Relaxed point defects in ScGe (Pnma)

Each is one defect in a periodic cell, named by the atoms that it adds and removes. Nearby atoms may have rearranged, and its site needn't be the most stable one. Unless it was free, the lattice is the bulk crystal's, which may come from another functional.

One Sc vacancy (Ge24Sc23), relaxed in r2SCAN:
47
Lattice="7.4788 -3.753 -5.4271 14.9577 -7.5059 0 -7.4788 -7.5059 0" pbc="T T T"
Sc 8.828 -14.074 -4.786
Sc 16.316 -14.063 -4.764
Sc 8.827 -10.337 -4.768
Sc 16.301 -10.305 -4.763
Sc 8.832 -6.577 -4.76
Ge 3.342 -12.137 -4.665
Ge 3.366 -8.49 -4.667
Ge 10.886 -15.944 -4.62
Ge 10.898 -12.204 -4.621
Ge 18.365 -12.195 -4.6
Ge 10.881 -8.448 -4.6
Ge 7.152 -12.219 -3.524
Ge 14.625 -12.201 -3.535
Ge -0.255 -8.494 -3.532
Ge 7.149 -8.439 -3.54
Ge 14.624 -8.421 -3.521
Ge 7.217 -4.649 -3.525
Sc 12.585 -14.087 -3.374
Sc 5.122 -10.327 -3.386
Sc 12.573 -10.322 -3.364
Sc 5.098 -6.57 -3.378
Sc 12.547 -6.552 -3.376
Sc 5.066 -2.805 -3.343
Sc 2.374 -12.202 -2.075
Sc 2.381 -8.446 -2.081
Sc 9.868 -15.935 -2.045
Sc 9.874 -12.205 -2.046
Sc 9.863 -8.445 -2.044
Sc 2.383 -4.688 -2.048
Ge 7.819 -14.07 -1.871
Ge 0.312 -10.323 -1.904
Ge 7.819 -10.347 -1.884
Ge 15.291 -10.29 -1.885
Ge 0.327 -6.578 -1.911
Ge 7.791 -6.562 -1.898
Ge 4.07 -10.324 -0.843
Ge 11.569 -10.324 -0.795
Ge -3.401 -6.565 -0.821
Ge 4.065 -6.577 -0.825
Ge 11.546 -6.561 -0.811
Ge 4.065 -2.805 -0.783
Sc 6.135 -12.208 -0.654
Sc 6.132 -8.454 -0.661
Sc -1.348 -8.446 -0.663
Sc 13.611 -8.416 -0.654
Sc -1.337 -4.692 -0.663
Sc 6.116 -4.693 -0.661

One Ge vacancy (Ge23Sc24, net moment 0.8 μB), relaxed in r2SCAN:
47
Lattice="7.4788 -3.753 -5.4271 14.9577 -7.5059 0 -7.4788 -7.5059 0" pbc="T T T"
Sc 8.839 -10.327 -4.766
Sc 16.315 -10.314 -4.763
Sc 8.857 -14.07 -4.729
Sc 16.272 -14.092 -4.745
Sc 1.339 -10.324 -4.741
Sc 8.795 -6.554 -4.742
Ge 10.903 -15.953 -4.595
Ge 3.409 -12.211 -4.618
Ge 10.903 -12.194 -4.598
Ge 18.371 -12.21 -4.611
Ge 3.408 -8.437 -4.608
Ge 10.892 -8.428 -4.624
Ge 7.161 -12.2 -3.518
Ge 14.62 -12.167 -3.541
Ge 7.141 -8.48 -3.541
Ge 14.643 -8.436 -3.52
Sc 12.605 -14.088 -3.384
Sc 5.08 -10.335 -3.376
Sc 12.575 -10.304 -3.381
Ge -0.291 -8.518 -3.422
Sc 5.138 -6.556 -3.386
Sc 12.583 -6.568 -3.383
Ge 7.193 -4.621 -3.42
Sc 5.104 -2.82 -3.392
Sc 2.363 -12.233 -2.053
Sc 9.871 -8.447 -2.057
Sc 2.385 -4.688 -2.055
Sc 9.873 -15.953 -2.041
Sc 9.878 -12.196 -2.041
Sc 2.362 -8.412 -2.05
Ge 7.818 -14.07 -1.885
Ge 7.808 -10.325 -1.886
Ge 15.298 -10.317 -1.888
Ge 0.335 -6.56 -1.9
Ge 7.814 -6.583 -1.894
Ge 4.014 -10.32 -0.841
Ge 11.563 -10.321 -0.815
Ge -3.392 -6.574 -0.815
Ge 4.075 -6.561 -0.824
Ge 11.553 -6.571 -0.821
Ge 4.139 -2.818 -0.839
Sc -1.314 -8.423 -0.669
Sc 6.117 -8.437 -0.669
Sc -1.348 -4.706 -0.666
Sc 6.167 -4.719 -0.668
Sc 6.13 -12.189 -0.627
Sc 13.626 -8.446 -0.622
